Relaxed point defects in NaSr5Zn6O12 (Pmn21)

Each is one defect in a periodic cell, named by the atoms that it adds and removes. Nearby atoms may have rearranged, and its site needn't be the most stable one. Unless it was free, the lattice is the bulk crystal's, which may come from another functional.

One O vacancy (Na4O47Sr20Zn24), relaxed in r2SCAN:
95
Lattice="0 -11.4656 0 -9.9623 5.7328 0 0 -5.7328 -11.3706" pbc="T T T"
O -0.011 -14.273 -10.964
O -3.325 -14.289 -10.869
O -6.657 -8.505 -10.894
O -3.312 -8.546 -10.889
O -6.658 -2.874 -10.916
O -9.961 -2.834 -10.926
Zn -1.604 -14.568 -9.881
Sr -6.718 -11.767 -9.93
Sr -3.247 -11.764 -9.9
Na -0.015 -11.823 -9.858
Zn -8.373 -8.816 -9.892
Zn -4.983 -8.811 -9.874
Zn -1.611 -8.833 -9.874
Na -0.016 -6.094 -9.865
Sr -3.261 -6.026 -9.879
Zn -8.358 -3.165 -9.861
Zn -4.996 -3.134 -9.85
Sr -6.712 -6.033 -9.786
O -8.326 -10.291 -8.644
O -4.98 -10.313 -8.643
O -1.641 -10.281 -8.589
O -1.68 -4.539 -8.588
O -5.027 -4.57 -8.517
O -8.245 -4.545 -8.477
O -8.305 -1.738 -8.476
O -4.986 -1.696 -8.475
O -1.66 -13.187 -8.435
O -8.299 -7.465 -8.415
O -1.681 -7.456 -8.431
O -4.989 -7.429 -8.429
Zn -8.38 -0.247 -7.287
Sr -0.008 -14.647 -7.169
Zn -4.966 -11.714 -7.166
Zn -1.602 -11.702 -7.217
Sr -6.647 -9.012 -7.23
Sr -3.323 -8.93 -7.164
Sr -0.004 -8.905 -7.154
Zn -1.647 -5.967 -7.222
Sr -3.325 -3.176 -7.152
Zn -8.344 -6.018 -7.144
Zn -4.98 -6.019 -7.061
Sr -6.642 -3.067 -7.144
O -6.69 -0.04 -6.265
O -3.29 -11.445 -6.208
O -3.291 -5.672 -6.164
O -0.008 -5.696 -6.166
O -0.001 -11.393 -6.1
O -6.665 -6.047 -5.978
O -5.005 -8.684 -5.286
O -8.261 -8.684 -5.199
O -1.7 -8.645 -5.179
O -8.297 -2.874 -5.154
O -4.982 -2.882 -5.23
O -1.642 -2.914 -5.18
Zn -6.569 -7.756 -4.637
Na -4.9 0.202 -4.336
Sr -8.289 0.285 -4.333
Sr -1.752 -11.15 -4.205
Zn -3.429 -8.35 -4.201
Zn -0.045 -8.336 -4.176
Sr -1.727 -5.427 -4.212
Na -4.919 -5.189 -4.19
Zn -3.34 -2.608 -4.201
Zn -6.586 -2.549 -4.175
Zn -9.919 3.128 -4.178
Sr -8.313 -5.323 -4.128
O -6.601 -0.958 -2.98
O -0.022 -12.596 -2.911
O -6.679 -7.077 -2.851
O -3.328 -6.907 -2.914
O -3.329 -1.184 -2.898
O -9.948 -1.135 -2.919
O -3.451 -9.733 -2.753
O -3.287 -3.996 -2.755
O -9.827 1.716 -2.752
O -0.047 -9.743 -2.737
O -6.647 -3.956 -2.746
Zn -6.589 -5.497 -1.579
Sr -1.68 -8.263 -1.477
Zn -3.34 -5.482 -1.541
Sr -8.337 -2.569 -1.469
Sr -4.947 -2.595 -1.478
Sr -1.654 -2.537 -1.474
Zn -3.367 0.248 -1.54
Zn -0.041 -11.186 -1.401
Sr -4.946 -8.204 -1.433
Zn -0.005 -5.463 -1.439
Zn -6.614 0.025 -1.358
Sr -8.367 3.293 -1.403
O -8.27 -5.751 -0.552
O -4.979 -5.79 -0.488
O -1.686 -5.764 -0.517
O -8.274 0.014 -0.479
O -1.722 -0.033 -0.498
O -4.98 -0.016 -0.426
